Relaxed point defects in Sc2Hf3N6 (C2/m)

Each is one defect in a periodic cell, named by the atoms that it adds and removes. Nearby atoms may have rearranged, and its site needn't be the most stable one. Unless it was free, the lattice is the bulk crystal's, which may come from another functional.

One N vacancy (Hf24N47Sc16), relaxed in r2SCAN:
87
Lattice="-3.6962 0 10.377 5.5528 -9.576 0.0023 -3.6962 19.152 10.377" pbc="T T T"
N 3.602 -4.796 1.418
N 0.821 0.011 1.399
Hf 1.862 -1.555 2.576
Hf -0.919 0.025 2.59
Hf 4.511 -6.319 2.703
N 2.725 -6.486 3.818
N 2.711 -3.083 3.799
N -0.062 -1.696 3.803
N -0.037 1.71 3.78
Sc 3.686 -7.972 5.225
Sc 0.934 -3.16 5.18
Sc 3.698 -1.631 5.187
Sc 0.925 3.16 5.187
N 1.75 -4.79 6.599
N 1.919 -1.699 6.569
N -1.027 -0.004 6.592
N 1.918 1.698 6.568
N -0.858 3.085 6.566
N 1.747 4.789 6.597
N -0.861 6.486 6.566
N -1.027 9.581 6.588
Hf 2.768 -3.241 7.786
Hf 0.006 -1.554 7.781
Hf 2.775 0.001 7.774
Hf 0.004 1.547 7.778
Hf -2.782 3.224 7.809
Hf 2.775 3.236 7.793
Hf -0.01 4.793 7.754
Hf -0.017 8.021 7.806
N 0.874 -6.501 9.004
N 0.871 -3.098 8.995
N -1.907 -1.699 8.993
N 1.039 -0.007 8.969
N -1.908 1.696 9.008
N 0.869 3.083 9.002
N -1.734 4.778 8.981
N 0.865 6.484 8.995
N -1.907 7.875 8.993
N -1.904 11.271 8.992
Sc 1.812 -8.031 10.338
Sc -0.83 3.164 10.333
Sc -0.907 -3.162 10.358
Sc -0.925 6.391 10.385
Sc 1.854 7.94 10.373
Sc -3.69 7.951 10.368
Sc -3.678 11.186 10.374
Sc -0.902 12.734 10.384
N 0.071 -1.695 11.753
N 0.064 1.7 11.757
N -0.122 4.784 11.789
N -2.699 6.477 11.778
N 0.069 7.885 11.759
N -2.867 9.576 11.78
N 0.088 11.296 11.773
N -2.711 12.668 11.759
N -2.713 16.055 11.751
Hf -1.876 14.393 12.936
Hf 0.93 -0.006 12.963
Hf -1.83 1.522 13.009
Hf 0.923 3.235 12.958
Hf -4.607 6.341 12.959
Hf -1.836 8.052 12.963
Hf -1.873 11.132 12.986
Hf -4.596 15.94 12.956
Hf -1.784 4.887 13.084
N -0.833 0.024 14.134
N -3.593 4.782 14.145
N -1.001 3.101 14.16
N -0.977 6.48 14.19
N -3.761 7.89 14.184
N -0.813 9.574 14.162
N -3.753 11.279 14.181
N -3.585 14.368 14.154
Sc -2.788 6.457 15.593
Sc -5.532 11.209 15.574
Sc -2.771 12.758 15.57
Sc -5.53 17.532 15.567
N -1.78 7.882 16.946
N -1.776 11.271 16.945
N -4.555 12.668 16.942
N -4.554 16.057 16.946
Hf -3.7 11.13 18.146
Hf -3.701 14.37 18.147
Hf -0.924 6.337 18.163
Hf -0.917 9.558 18.157
N -5.436 14.365 19.347
N -2.659 9.577 19.357
